Relaxed structures from a DFT study of interstitial O at the coincidence interface of RuAl(110) with Ti-terminated TiN(111)

They can include metastable forms and reference structures, such as a clean host or a free molecule. Learned potentials proposed many of the starting structures, and made any amorphous part.

A periodic cell (Al78N63ORu78Ti84), relaxed in r2SCAN with the first 68 atoms held:
304
Lattice="-2.9827 8.4365 0 -17.8964 -4.2182 0 0.049 0.2962 22.4024" pbc="T T T"
N -12.57 -0.913 18.349
N -15.535 -0.338 18.343
N -14.607 4.693 18.337
N -14.542 -3.151 18.364
N -17.485 -2.55 18.403
N -9.612 -1.518 18.416
N -18.515 0.248 18.357
N -7.617 0.705 18.439
N -10.617 1.309 18.4
N -13.598 1.882 18.378
N -16.556 2.457 18.387
N -19.497 3.048 18.406
N -8.658 3.514 18.415
N -11.647 4.104 18.364
N -3.623 5.074 18.389
N -6.622 5.694 18.447
N -4.571 7.875 18.431
N -4.587 0.071 18.464
N -2.596 2.283 18.455
N -5.631 2.909 18.454
N -9.627 6.313 18.472
Ti -12.896 -2.577 19.523
Ti -15.791 -1.997 19.533
Ti -11.995 2.434 19.497
Ti -0.883 2.808 19.515
Ti -14.958 3.036 19.514
Ti -12.997 5.222 19.54
Ti -4.922 6.165 19.546
Ti -7.98 -0.923 19.558
Ti -10.929 -0.317 19.562
Ti -13.887 0.222 19.587
Ti -2.849 0.608 19.623
Ti -16.855 0.752 19.596
Ti -5.904 1.201 19.615
Ti -8.972 1.828 19.593
Ti -3.946 3.429 19.582
Ti -17.883 3.623 19.553
Ti -7.011 4.033 19.61
Ti -10.038 4.619 19.611
Ti -1.94 5.539 19.564
Ti -7.95 6.827 19.589
Ti -2.895 8.449 19.572
Ru -15.34 4.634 21.64
Ru -18.453 4.808 21.649
Ru -12.335 0.42 21.672
Ru -9.36 0.365 21.673
Ru -15.378 0.53 21.69
Ru -18.414 0.641 21.697
Ru -0.652 0.641 21.748
Ru -12.19 4.625 21.726
Ru -3.452 4.836 21.716
Ru -6.486 0.363 21.788
Ru -9.165 4.659 21.817
Ru -6.302 4.822 21.774
Al -10.859 -1.746 21.929
Al -13.932 -1.593 21.899
Al -17.003 -1.483 21.92
Ru -3.638 0.549 21.852
Al -13.752 2.548 21.922
Al -10.732 2.527 21.921
Al -16.845 2.63 21.941
Al -7.798 2.546 21.99
Al -4.996 2.647 22.024
Al -2.088 2.718 21.974
Al -19.919 2.755 21.967
Al -10.791 6.669 22.092
Al -4.99 6.977 22.1
Al -7.888 6.814 22.215
Al -16.947 -3.94 1.529
Ru -15.439 -1.867 1.53
Ru -12.416 -1.923 1.524
Al -13.898 0.198 1.487
Al -10.9 0.167 1.508
Al -16.926 0.257 1.5
Ru -15.39 2.321 1.537
Al -16.91 4.446 1.485
Al -13.879 4.391 1.502
Al -2.027 4.496 1.537
Ru -9.423 -1.949 1.601
Ru -18.438 -1.827 1.583
Al -7.951 0.187 1.601
Al -2.041 0.281 1.62
Ru -12.377 2.284 1.554
Ru -9.41 2.291 1.599
Ru -6.459 2.325 1.644
Ru -18.419 2.375 1.555
Ru -3.507 2.369 1.63
Al -10.878 4.377 1.598
Al -4.963 4.466 1.618
Ru -3.504 6.614 1.634
Al -5.012 0.232 1.677
Al -7.898 4.417 1.661
Ru -9.437 6.507 1.733
Ru -6.457 6.58 1.737
Al -13.906 -1.881 3.64
Ru -15.403 0.232 3.596
Ru -12.403 0.218 3.612
Ru -18.404 0.251 3.628
Al -16.899 2.347 3.65
Ru -15.397 4.441 3.613
Ru -18.39 4.463 3.626
Al -16.904 -1.866 3.669
Al -10.922 -1.891 3.681
Ru -9.43 0.217 3.675
Ru -6.469 0.228 3.745
Ru -3.483 0.251 3.75
Ru -0.497 0.257 3.686
Al -13.9 2.33 3.654
Al -10.911 2.329 3.707
Al -19.881 2.362 3.711
Al -1.999 2.357 3.732
Ru -12.415 4.428 3.664
Ru -9.43 4.437 3.734
Ru -6.448 4.458 3.747
Ru -3.478 4.471 3.699
Al -7.943 2.338 3.762
Al -4.973 2.351 3.775
Al -10.944 6.548 3.779
Al -7.948 6.564 3.833
Al -4.956 6.578 3.8
Ru -15.385 -1.882 5.749
Al -16.89 0.231 5.678
Al -13.904 0.241 5.67
Al -10.91 0.256 5.737
Al -16.88 4.455 5.723
Al -13.913 4.466 5.748
Ru -18.371 -1.881 5.802
Ru -12.404 -1.86 5.763
Ru -9.444 -1.851 5.839
Al -1.963 0.241 5.827
Al -7.952 0.258 5.833
Ru -18.373 2.337 5.785
Ru -15.407 2.348 5.752
Ru -12.423 2.366 5.778
Al -19.86 4.451 5.764
Al -10.942 4.474 5.808
Al -4.957 4.46 5.842
Al -1.971 4.45 5.764
Al -4.968 0.252 5.859
Ru -3.466 2.348 5.87
Ru -9.438 2.375 5.851
Ru -6.459 2.363 5.893
Al -7.952 4.475 5.854
Ru -9.452 6.586 5.896
Ru -6.449 6.576 5.896
Ru -3.451 6.557 5.85
Al -13.859 -1.865 7.832
Ru -18.336 0.187 7.828
Ru -15.395 0.222 7.757
Ru -12.418 0.293 7.781
Al -13.96 2.383 7.844
Al -16.825 -1.919 7.87
Al -10.924 -1.821 7.915
Ru -0.432 0.203 7.919
Ru -9.449 0.314 7.921
Al -19.821 2.321 7.931
Al -16.896 2.337 7.878
Al -10.978 2.422 7.918
Ru -18.339 4.437 7.863
Ru -3.426 4.436 7.933
Ru -15.399 4.475 7.864
Ru -12.45 4.51 7.911
Ru -3.449 0.233 7.964
Ru -6.457 0.292 7.987
Al -1.924 2.298 7.951
Al -7.97 2.411 8.016
Al -4.94 2.36 8.015
Ru -9.479 4.516 7.959
Ru -6.463 4.482 7.966
Al -10.957 6.634 8.003
Al -7.961 6.6 8.012
Al -4.937 6.557 7.975
Al -13.926 0.281 9.695
Al -16.812 0.124 9.786
Al -11.016 0.425 9.834
Al -1.836 4.297 9.865
Al -19.694 4.41 9.929
Al -16.824 4.44 9.885
Al -14.023 4.541 9.924
Al -4.923 4.475 9.934
Al -4.913 0.243 10.016
Al -1.857 0.189 9.975
Al -7.953 0.407 9.999
Al -11.087 4.56 9.992
Al -8.057 4.551 9.992
Ru -18.157 -1.967 10.147
Ru -15.188 -1.889 10.06
Ru -12.346 -1.709 10.137
Ru -15.521 2.274 10.126
Ru -12.653 2.43 10.095
Ru -3.398 6.632 10.083
Ru -9.471 -1.714 10.245
Ru -18.39 2.226 10.191
Ru -9.613 2.472 10.194
Ru -6.433 6.569 10.21
Ru -9.482 6.669 10.239
Ru -3.341 2.248 10.256
Ru -6.434 2.491 10.293
O -3.747 5.108 11.426
Ti -12.953 -2.586 12.298
Ti -16.011 -1.995 12.288
Ti -7.937 -1.066 12.348
Ti -13.893 0.222 12.322
Ti -11.802 2.432 12.307
Ti -1.058 2.809 12.336
Ti -14.827 3.02 12.302
Ti -17.895 3.619 12.326
Ti -12.867 5.223 12.325
Ti -2.024 5.703 12.336
Ti -5.02 6.328 12.319
Ti -7.961 6.83 12.329
Ti -10.887 -0.467 12.357
Ti -3.075 0.605 12.396
Ti -16.939 0.877 12.354
Ti -5.976 1.178 12.395
Ti -8.851 1.822 12.383
Ti -3.955 3.374 12.369
Ti -6.9 3.999 12.417
Ti -9.845 4.616 12.422
Ti -3.06 8.463 12.388
N -14.272 -1.457 13.449
N -12.218 0.737 13.442
N -11.242 -2.091 13.478
N -17.271 -0.828 13.48
N -9.251 0.127 13.504
N -1.373 1.156 13.512
N -15.225 1.354 13.458
N -18.219 1.971 13.517
N -13.183 3.537 13.497
N -2.351 3.986 13.532
N -16.211 4.14 13.456
N -19.243 4.763 13.454
N -8.248 5.17 13.544
N -11.226 5.742 13.516
N -6.295 -0.48 13.573
N -4.329 1.74 13.571
N -7.239 2.349 13.584
N -10.198 2.945 13.553
N -5.305 4.584 13.553
N -3.331 6.799 13.552
N -6.323 7.382 13.585
Ti -14.591 -3.139 14.641
Ti -17.568 -2.53 14.682
Ti -9.579 -1.552 14.703
Ti -12.58 -0.936 14.673
Ti -15.576 -0.326 14.664
Ti -18.566 0.291 14.704
Ti -7.625 0.669 14.749
Ti -10.579 1.269 14.694
Ti -13.545 1.859 14.655
Ti -2.644 2.272 14.736
Ti -16.54 2.482 14.669
Ti -19.523 3.103 14.695
Ti -11.572 4.088 14.726
Ti -14.572 4.694 14.674
Ti -3.653 5.122 14.746
Ti -6.639 5.711 14.746
Ti -9.585 6.287 14.733
Ti -4.646 0.075 14.777
Ti -5.62 2.87 14.778
Ti -8.583 3.491 14.769
Ti -4.635 7.928 14.754
N -12.91 -2.609 15.907
N -15.886 -2.008 15.919
N -10.926 -0.395 15.936
N -13.907 0.203 15.907
N -16.883 0.802 15.924
N -11.917 2.41 15.934
N -14.899 3.009 15.913
N -17.876 3.621 15.928
N -12.914 5.231 15.938
N -7.94 -0.995 15.983
N -2.975 0.615 16
N -5.958 1.218 16.015
N -8.934 1.815 15.982
N -0.978 2.818 15.953
N -3.969 3.422 15.989
N -6.947 4.037 16.003
N -9.932 4.638 15.984
N -1.972 5.633 15.955
N -4.963 6.246 15.99
N -7.946 6.84 16.014
N -2.965 8.445 15.956
Ti -14.215 -1.468 17.144
Ti -13.268 3.555 17.149
Ti -11.243 -2.059 17.171
Ti -17.206 -0.879 17.165
Ti -6.283 -0.453 17.238
Ti -9.284 0.162 17.217
Ti -12.264 0.757 17.183
Ti -1.29 1.139 17.226
Ti -15.224 1.343 17.188
Ti -18.2 1.921 17.194
Ti -7.275 2.355 17.245
Ti -10.276 2.96 17.191
Ti -2.314 3.939 17.209
Ti -16.232 4.16 17.155
Ti -5.307 4.563 17.243
Ti -19.195 4.755 17.191
Ti -11.271 5.779 17.226
Ti -3.269 6.753 17.213
Ti -6.265 7.375 17.248
Ti -4.269 1.753 17.274
Ti -8.299 5.188 17.262

A periodic cell (Al78N63ORu78Ti84), relaxed in r2SCAN with the first 68 atoms held:
304
Lattice="-2.9827 8.4365 0 -17.8964 -4.2182 0 0.049 0.2962 22.4024" pbc="T T T"
N -12.57 -0.913 18.349
N -15.535 -0.338 18.343
N -14.607 4.693 18.337
N -14.542 -3.151 18.364
N -17.485 -2.55 18.403
N -9.612 -1.518 18.416
N -18.515 0.248 18.357
N -7.617 0.705 18.439
N -10.617 1.309 18.4
N -13.598 1.882 18.378
N -16.556 2.457 18.387
N -19.497 3.048 18.406
N -8.658 3.514 18.415
N -11.647 4.104 18.364
N -3.623 5.074 18.389
N -6.622 5.694 18.447
N -4.571 7.875 18.431
N -4.587 0.071 18.464
N -2.596 2.283 18.455
N -5.631 2.909 18.454
N -9.627 6.313 18.472
Ti -12.896 -2.577 19.523
Ti -15.791 -1.997 19.533
Ti -11.995 2.434 19.497
Ti -0.883 2.808 19.515
Ti -14.958 3.036 19.514
Ti -12.997 5.222 19.54
Ti -4.922 6.165 19.546
Ti -7.98 -0.923 19.558
Ti -10.929 -0.317 19.562
Ti -13.887 0.222 19.587
Ti -2.849 0.608 19.623
Ti -16.855 0.752 19.596
Ti -5.904 1.201 19.615
Ti -8.972 1.828 19.593
Ti -3.946 3.429 19.582
Ti -17.883 3.623 19.553
Ti -7.011 4.033 19.61
Ti -10.038 4.619 19.611
Ti -1.94 5.539 19.564
Ti -7.95 6.827 19.589
Ti -2.895 8.449 19.572
Ru -15.34 4.634 21.64
Ru -18.453 4.808 21.649
Ru -12.335 0.42 21.672
Ru -9.36 0.365 21.673
Ru -15.378 0.53 21.69
Ru -18.414 0.641 21.697
Ru -0.652 0.641 21.748
Ru -12.19 4.625 21.726
Ru -3.452 4.836 21.716
Ru -6.486 0.363 21.788
Ru -9.165 4.659 21.817
Ru -6.302 4.822 21.774
Al -10.859 -1.746 21.929
Al -13.932 -1.593 21.899
Al -17.003 -1.483 21.92
Ru -3.638 0.549 21.852
Al -13.752 2.548 21.922
Al -10.732 2.527 21.921
Al -16.845 2.63 21.941
Al -7.798 2.546 21.99
Al -4.996 2.647 22.024
Al -2.088 2.718 21.974
Al -19.919 2.755 21.967
Al -10.791 6.669 22.092
Al -4.99 6.977 22.1
Al -7.888 6.814 22.215
Al -16.953 -3.955 1.529
Ru -15.446 -1.883 1.532
Ru -12.422 -1.938 1.523
Al -16.934 0.242 1.506
Al -13.907 0.184 1.491
Al -10.905 0.153 1.506
Ru -15.395 2.304 1.537
Al -16.914 4.432 1.483
Al -13.885 4.377 1.499
Al -2.03 4.482 1.542
Ru -9.427 -1.965 1.6
Ru -18.443 -1.844 1.587
Al -7.955 0.172 1.598
Al -2.045 0.266 1.62
Ru -12.381 2.268 1.552
Ru -9.412 2.275 1.597
Ru -6.46 2.309 1.644
Ru -18.423 2.358 1.556
Ru -3.509 2.352 1.633
Al -10.882 4.362 1.595
Al -4.964 4.45 1.623
Ru -3.507 6.595 1.633
Al -5.015 0.216 1.673
Al -7.899 4.403 1.661
Ru -9.439 6.49 1.732
Ru -6.46 6.563 1.735
Al -13.917 -1.912 3.64
Ru -18.416 0.216 3.645
Ru -15.419 0.199 3.605
Ru -12.414 0.187 3.61
Al -16.908 2.313 3.649
Ru -18.399 4.431 3.623
Ru -15.405 4.411 3.609
Al -16.916 -1.899 3.678
Al -10.93 -1.921 3.678
Ru -9.438 0.188 3.67
Ru -6.473 0.199 3.741
Ru -3.492 0.217 3.747
Ru -0.508 0.224 3.686
Al -19.891 2.33 3.71
Al -13.909 2.298 3.65
Al -10.921 2.299 3.701
Al -2.008 2.323 3.745
Ru -12.424 4.399 3.659
Ru -9.438 4.407 3.729
Ru -3.48 4.438 3.709
Al -7.95 2.308 3.758
Al -4.977 2.321 3.778
Ru -6.452 4.425 3.751
Al -10.95 6.518 3.775
Al -7.954 6.531 3.832
Al -4.966 6.543 3.798
Al -16.916 0.182 5.711
Al -13.92 0.195 5.672
Al -10.923 0.214 5.726
Ru -15.415 2.3 5.747
Al -16.889 4.409 5.714
Al -13.922 4.423 5.741
Ru -18.387 -1.931 5.82
Ru -15.399 -1.928 5.753
Ru -12.415 -1.904 5.759
Ru -9.452 -1.892 5.832
Al -7.96 0.218 5.823
Al -1.982 0.196 5.824
Ru -18.388 2.291 5.777
Ru -12.436 2.323 5.773
Ru -9.45 2.334 5.841
Al -19.871 4.404 5.763
Al -10.954 4.432 5.8
Al -7.967 4.433 5.847
Al -1.983 4.397 5.803
Ru -3.468 6.515 5.846
Al -4.978 0.208 5.86
Ru -6.468 2.323 5.891
Ru -3.483 2.305 5.884
Al -4.962 4.418 5.854
Ru -9.462 6.545 5.893
Ru -6.461 6.532 5.898
Al -13.87 -1.919 7.829
Ru -15.404 0.16 7.776
Ru -12.431 0.242 7.773
Al -13.973 2.327 7.843
Al -16.85 -1.96 7.871
Al -10.932 -1.874 7.904
Ru -18.359 0.144 7.898
Ru -0.455 0.139 7.923
Ru -9.464 0.264 7.901
Al -19.848 2.26 7.897
Al -16.892 2.273 7.852
Al -10.992 2.372 7.906
Ru -18.343 4.375 7.855
Ru -15.407 4.425 7.853
Ru -12.46 4.457 7.905
Ru -6.474 0.238 7.98
Ru -3.456 0.184 7.968
Al -4.967 2.307 8.023
Al -1.948 2.262 7.97
Al -7.993 2.358 8.003
Ru -6.488 4.432 7.964
Ru -3.464 4.387 7.967
Ru -9.494 4.467 7.952
Al -4.952 6.492 7.992
Al -10.968 6.582 7.999
Al -7.972 6.552 8.015
Al -13.924 0.217 9.696
Al -16.806 0 9.833
Al -11.028 0.362 9.812
Al -19.728 4.474 9.826
Al -16.801 4.381 9.879
Al -14.02 4.48 9.912
Al -1.872 0.086 9.972
Al -4.919 0.187 10.012
Al -7.991 0.344 9.979
Al -1.919 4.243 9.961
Al -5.006 4.395 9.975
Al -11.099 4.506 9.988
Al -8.081 4.487 9.988
Ru -15.176 -1.975 10.079
Ru -12.344 -1.769 10.123
Ru -18.339 2.136 10.076
Ru -15.544 2.185 10.131
Ru -12.665 2.369 10.096
Ru -18.231 -2.041 10.18
Ru -9.478 -1.766 10.234
Ru -9.644 2.41 10.181
Ru -3.413 6.362 10.172
Ru -6.443 6.501 10.22
Ru -9.489 6.613 10.24
Ru -3.398 2.22 10.269
Ru -6.504 2.398 10.27
O -19.676 3.224 11.236
Ti -12.959 -2.582 12.298
Ti -15.997 -1.956 12.317
Ti -13.899 0.235 12.32
Ti -11.802 2.439 12.303
Ti -14.838 3.026 12.297
Ti -17.892 3.642 12.345
Ti -12.873 5.231 12.316
Ti -5 6.291 12.334
Ti -7.946 6.83 12.33
Ti -7.924 -1.065 12.351
Ti -10.877 -0.451 12.354
Ti -3.046 0.618 12.383
Ti -16.918 0.898 12.362
Ti -5.951 1.195 12.39
Ti -8.837 1.834 12.37
Ti -1.041 2.842 12.367
Ti -3.952 3.436 12.362
Ti -6.88 4.02 12.402
Ti -9.845 4.623 12.413
Ti -2.008 5.705 12.392
Ti -3.059 8.489 12.408
N -12.215 0.746 13.439
N -16.259 -3.649 13.482
N -11.241 -2.08 13.472
N -14.265 -1.444 13.458
N -17.27 -0.807 13.499
N -9.242 0.137 13.494
N -1.378 1.185 13.528
N -15.221 1.37 13.468
N -18.228 1.991 13.515
N -10.191 2.953 13.546
N -13.186 3.543 13.492
N -2.349 3.998 13.531
N -16.214 4.157 13.46
N -5.284 4.594 13.533
N -8.242 5.171 13.536
N -11.223 5.747 13.511
N -6.283 -0.469 13.562
N -4.31 1.769 13.552
N -7.23 2.36 13.575
N -3.324 6.811 13.553
N -6.301 7.392 13.574
Ti -14.576 -3.12 14.661
Ti -17.572 -2.506 14.706
Ti -9.573 -1.543 14.7
Ti -12.576 -0.925 14.67
Ti -15.572 -0.31 14.676
Ti -18.567 0.31 14.71
Ti -7.613 0.676 14.74
Ti -10.567 1.276 14.689
Ti -13.544 1.869 14.655
Ti -2.647 2.306 14.725
Ti -16.542 2.499 14.675
Ti -19.533 3.122 14.731
Ti -11.568 4.095 14.722
Ti -14.574 4.702 14.667
Ti -3.649 5.129 14.728
Ti -6.622 5.707 14.73
Ti -9.579 6.296 14.73
Ti -4.642 0.08 14.769
Ti -5.61 2.894 14.759
Ti -8.575 3.498 14.764
Ti -4.64 7.933 14.761
N -12.906 -2.602 15.909
N -15.883 -2 15.925
N -10.922 -0.389 15.932
N -13.901 0.211 15.91
N -16.881 0.813 15.93
N -11.913 2.415 15.931
N -14.896 3.016 15.913
N -17.874 3.627 15.934
N -12.911 5.235 15.933
N -7.934 -0.99 15.979
N -2.974 0.624 15.995
N -5.95 1.223 16.006
N -8.928 1.82 15.977
N -0.979 2.827 15.962
N -3.969 3.431 15.988
N -6.946 4.041 16
N -9.928 4.641 15.979
N -1.974 5.639 15.963
N -4.96 6.249 15.99
N -7.937 6.849 16.005
N -2.968 8.455 15.965
Ti -14.213 -1.462 17.147
Ti -13.266 3.559 17.149
Ti -11.242 -2.057 17.169
Ti -17.204 -0.873 17.172
Ti -6.283 -0.451 17.24
Ti -9.282 0.164 17.213
Ti -12.261 0.761 17.182
Ti -1.292 1.138 17.23
Ti -15.222 1.349 17.188
Ti -18.197 1.923 17.202
Ti -7.272 2.355 17.241
Ti -10.274 2.962 17.189
Ti -2.313 3.942 17.211
Ti -16.231 4.161 17.156
Ti -5.306 4.565 17.238
Ti -19.194 4.76 17.196
Ti -11.268 5.781 17.224
Ti -3.27 6.756 17.218
Ti -6.266 7.377 17.248
Ti -4.269 1.753 17.272
Ti -8.297 5.193 17.258

A periodic cell (Al78N63ORu78Ti84), relaxed in r2SCAN with the first 68 atoms held:
304
Lattice="-2.9827 8.4365 0 -17.8964 -4.2182 0 0.049 0.2962 22.4024" pbc="T T T"
N -12.57 -0.913 18.349
N -15.535 -0.338 18.343
N -14.607 4.693 18.337
N -14.542 -3.151 18.364
N -17.485 -2.55 18.403
N -9.612 -1.518 18.416
N -18.515 0.248 18.357
N -7.617 0.705 18.439
N -10.617 1.309 18.4
N -13.598 1.882 18.378
N -16.556 2.457 18.387
N -19.497 3.048 18.406
N -8.658 3.514 18.415
N -11.647 4.104 18.364
N -3.623 5.074 18.389
N -6.622 5.694 18.447
N -4.571 7.875 18.431
N -4.587 0.071 18.464
N -2.596 2.283 18.455
N -5.631 2.909 18.454
N -9.627 6.313 18.472
Ti -12.896 -2.577 19.523
Ti -15.791 -1.997 19.533
Ti -11.995 2.434 19.497
Ti -0.883 2.808 19.515
Ti -14.958 3.036 19.514
Ti -12.997 5.222 19.54
Ti -4.922 6.165 19.546
Ti -7.98 -0.923 19.558
Ti -10.929 -0.317 19.562
Ti -13.887 0.222 19.587
Ti -2.849 0.608 19.623
Ti -16.855 0.752 19.596
Ti -5.904 1.201 19.615
Ti -8.972 1.828 19.593
Ti -3.946 3.429 19.582
Ti -17.883 3.623 19.553
Ti -7.011 4.033 19.61
Ti -10.038 4.619 19.611
Ti -1.94 5.539 19.564
Ti -7.95 6.827 19.589
Ti -2.895 8.449 19.572
Ru -15.34 4.634 21.64
Ru -18.453 4.808 21.649
Ru -12.335 0.42 21.672
Ru -9.36 0.365 21.673
Ru -15.378 0.53 21.69
Ru -18.414 0.641 21.697
Ru -0.652 0.641 21.748
Ru -12.19 4.625 21.726
Ru -3.452 4.836 21.716
Ru -6.486 0.363 21.788
Ru -9.165 4.659 21.817
Ru -6.302 4.822 21.774
Al -10.859 -1.746 21.929
Al -13.932 -1.593 21.899
Al -17.003 -1.483 21.92
Ru -3.638 0.549 21.852
Al -13.752 2.548 21.922
Al -10.732 2.527 21.921
Al -16.845 2.63 21.941
Al -7.798 2.546 21.99
Al -4.996 2.647 22.024
Al -2.088 2.718 21.974
Al -19.919 2.755 21.967
Al -10.791 6.669 22.092
Al -4.99 6.977 22.1
Al -7.888 6.814 22.215
Al -16.958 -3.95 1.531
Ru -15.45 -1.877 1.53
Ru -12.427 -1.933 1.525
Al -16.938 0.248 1.503
Al -13.913 0.189 1.49
Al -10.91 0.158 1.507
Ru -15.401 2.311 1.538
Al -16.921 4.436 1.486
Al -13.892 4.382 1.502
Al -2.037 4.485 1.538
Ru -9.432 -1.961 1.601
Ru -18.448 -1.84 1.584
Al -7.961 0.175 1.599
Al -2.051 0.27 1.621
Ru -12.388 2.274 1.553
Ru -9.418 2.28 1.598
Ru -6.468 2.313 1.644
Ru -18.43 2.363 1.557
Ru -3.516 2.356 1.63
Al -10.888 4.367 1.597
Al -4.973 4.453 1.62
Ru -3.514 6.601 1.635
Al -5.022 0.22 1.674
Al -7.907 4.407 1.663
Ru -9.445 6.494 1.733
Ru -6.464 6.567 1.739
Al -13.932 -1.901 3.642
Ru -18.429 0.223 3.635
Ru -15.431 0.211 3.601
Ru -12.426 0.197 3.61
Ru -18.411 4.44 3.627
Ru -15.421 4.421 3.616
Al -16.927 -1.89 3.673
Al -10.943 -1.911 3.682
Ru -9.448 0.196 3.671
Ru -6.485 0.205 3.744
Ru -3.504 0.223 3.749
Ru -0.519 0.231 3.689
Al -19.905 2.337 3.713
Al -16.925 2.324 3.65
Al -13.923 2.309 3.652
Al -10.93 2.308 3.701
Al -2.021 2.33 3.734
Ru -12.435 4.408 3.662
Ru -9.449 4.415 3.733
Ru -3.497 4.445 3.704
Al -7.961 2.315 3.761
Al -4.99 2.326 3.776
Ru -6.464 4.433 3.751
Al -10.961 6.526 3.778
Al -7.966 6.538 3.835
Al -4.973 6.551 3.807
Al -16.935 0.197 5.694
Al -13.941 0.216 5.67
Al -10.937 0.227 5.723
Ru -15.442 2.318 5.747
Al -16.918 4.424 5.727
Al -13.941 4.439 5.743
Ru -18.409 -1.923 5.808
Ru -15.422 -1.904 5.754
Ru -12.437 -1.887 5.763
Ru -9.469 -1.879 5.836
Al -7.976 0.227 5.828
Al -1.998 0.2 5.827
Ru -18.414 2.3 5.787
Ru -12.452 2.34 5.771
Ru -9.467 2.345 5.844
Al -19.883 4.418 5.761
Al -10.97 4.446 5.806
Al -2.009 4.408 5.78
Al -4.991 0.214 5.867
Ru -6.483 2.329 5.892
Ru -3.497 2.306 5.875
Al -7.98 4.441 5.854
Al -4.98 4.425 5.851
Ru -6.475 6.537 5.904
Ru -3.477 6.522 5.863
Ru -9.477 6.554 5.897
Al -13.9 -1.899 7.827
Ru -15.447 0.189 7.775
Ru -12.451 0.267 7.761
Al -13.992 2.353 7.831
Al -16.898 -1.962 7.866
Al -10.957 -1.85 7.909
Ru -18.402 0.149 7.853
Ru -0.475 0.138 7.913
Ru -9.488 0.28 7.907
Al -16.939 2.304 7.86
Al -11.015 2.393 7.913
Ru -18.386 4.398 7.87
Ru -3.472 4.384 7.948
Ru -15.425 4.457 7.85
Ru -12.486 4.479 7.912
Ru -6.493 0.247 7.986
Ru -3.47 0.186 7.977
Al -19.859 2.26 7.965
Al -4.981 2.311 8.023
Al -1.968 2.256 7.969
Al -8.011 2.369 8.006
Ru -6.501 4.437 7.97
Ru -9.516 4.478 7.959
Al -4.965 6.494 8.003
Al -10.992 6.596 8.004
Al -7.99 6.559 8.021
Al -13.956 0.237 9.667
Al -16.893 0.089 9.787
Al -11.063 0.383 9.816
Al -19.772 4.286 9.932
Al -1.926 4.276 9.944
Al -16.858 4.443 9.867
Al -14.049 4.533 9.929
Ru -15.327 -2.015 9.96
Al -1.867 0.07 9.99
Al -4.936 0.197 10.016
Al -8.011 0.355 9.983
Al -5.006 4.408 9.971
Al -11.121 4.518 9.996
Al -8.098 4.494 9.993
Ru -12.414 -1.726 10.116
Ru -15.548 2.357 10.084
Ru -12.703 2.383 10.097
Ru -18.243 -2.067 10.156
Ru -18.365 2.174 10.199
Ru -9.663 2.418 10.188
Ru -3.425 6.389 10.214
Ru -6.47 6.508 10.224
Ru -9.518 6.624 10.245
Ru -9.517 -1.748 10.25
Ru -3.403 2.234 10.266
Ru -6.516 2.408 10.274
O -15.595 -0.298 11.273
Ti -12.929 -2.589 12.299
Ti -16.027 -2.008 12.298
Ti -13.88 0.232 12.346
Ti -11.798 2.44 12.305
Ti -1.045 2.822 12.347
Ti -14.815 3.037 12.3
Ti -17.884 3.617 12.327
Ti -12.856 5.231 12.325
Ti -1.994 5.735 12.347
Ti -4.982 6.301 12.318
Ti -7.947 6.833 12.331
Ti -7.913 -1.062 12.356
Ti -10.854 -0.449 12.358
Ti -3.062 0.617 12.377
Ti -16.885 0.891 12.377
Ti -5.952 1.201 12.393
Ti -8.834 1.839 12.374
Ti -3.953 3.434 12.361
Ti -6.878 4.022 12.402
Ti -9.84 4.622 12.416
Ti -3.061 8.467 12.401
N -11.229 -2.083 13.473
N -14.256 -1.455 13.452
N -17.258 -0.822 13.493
N -9.233 0.141 13.5
N -12.187 0.744 13.45
N -1.369 1.167 13.516
N -15.205 1.369 13.481
N -18.221 1.985 13.532
N -13.172 3.543 13.502
N -2.337 4.012 13.507
N -16.204 4.146 13.463
N -5.279 4.599 13.527
N -19.246 4.758 13.466
N -8.237 5.175 13.538
N -11.214 5.748 13.517
N -6.28 -0.466 13.565
N -4.308 1.771 13.551
N -7.226 2.365 13.579
N -10.185 2.955 13.551
N -3.323 6.805 13.557
N -6.301 7.393 13.57
Ti -14.589 -3.141 14.643
Ti -17.563 -2.533 14.7
Ti -9.568 -1.543 14.701
Ti -12.556 -0.93 14.684
Ti -15.564 -0.323 14.695
Ti -18.57 0.305 14.708
Ti -7.609 0.679 14.745
Ti -10.566 1.278 14.692
Ti -13.531 1.864 14.658
Ti -2.64 2.299 14.72
Ti -16.533 2.493 14.68
Ti -19.522 3.118 14.707
Ti -11.56 4.095 14.725
Ti -14.559 4.699 14.676
Ti -3.638 5.132 14.716
Ti -6.612 5.711 14.726
Ti -9.572 6.298 14.734
Ti -4.635 7.932 14.748
Ti -4.641 0.085 14.771
Ti -5.604 2.895 14.76
Ti -8.568 3.501 14.766
N -12.904 -2.607 15.906
N -15.881 -2.009 15.926
N -10.915 -0.39 15.937
N -13.895 0.207 15.914
N -16.88 0.807 15.931
N -11.906 2.417 15.937
N -14.891 3.014 15.916
N -17.873 3.624 15.933
N -12.906 5.236 15.937
N -7.93 -0.988 15.981
N -2.97 0.624 15.993
N -5.946 1.226 16.008
N -8.922 1.823 15.981
N -0.975 2.823 15.953
N -3.962 3.431 15.983
N -6.941 4.043 16
N -9.923 4.643 15.982
N -1.971 5.634 15.959
N -4.957 6.249 15.988
N -7.933 6.85 16.006
N -2.966 8.449 15.963
Ti -14.211 -1.466 17.147
Ti -13.264 3.557 17.148
Ti -11.239 -2.057 17.172
Ti -17.205 -0.876 17.168
Ti -6.281 -0.449 17.242
Ti -9.28 0.164 17.213
Ti -12.26 0.759 17.183
Ti -1.291 1.141 17.228
Ti -15.22 1.346 17.19
Ti -18.196 1.921 17.197
Ti -7.269 2.356 17.242
Ti -10.269 2.963 17.191
Ti -2.313 3.94 17.209
Ti -16.23 4.164 17.153
Ti -5.303 4.565 17.237
Ti -19.192 4.759 17.195
Ti -11.268 5.781 17.224
Ti -3.269 6.754 17.211
Ti -6.266 7.377 17.248
Ti -4.267 1.754 17.271
Ti -8.295 5.194 17.258
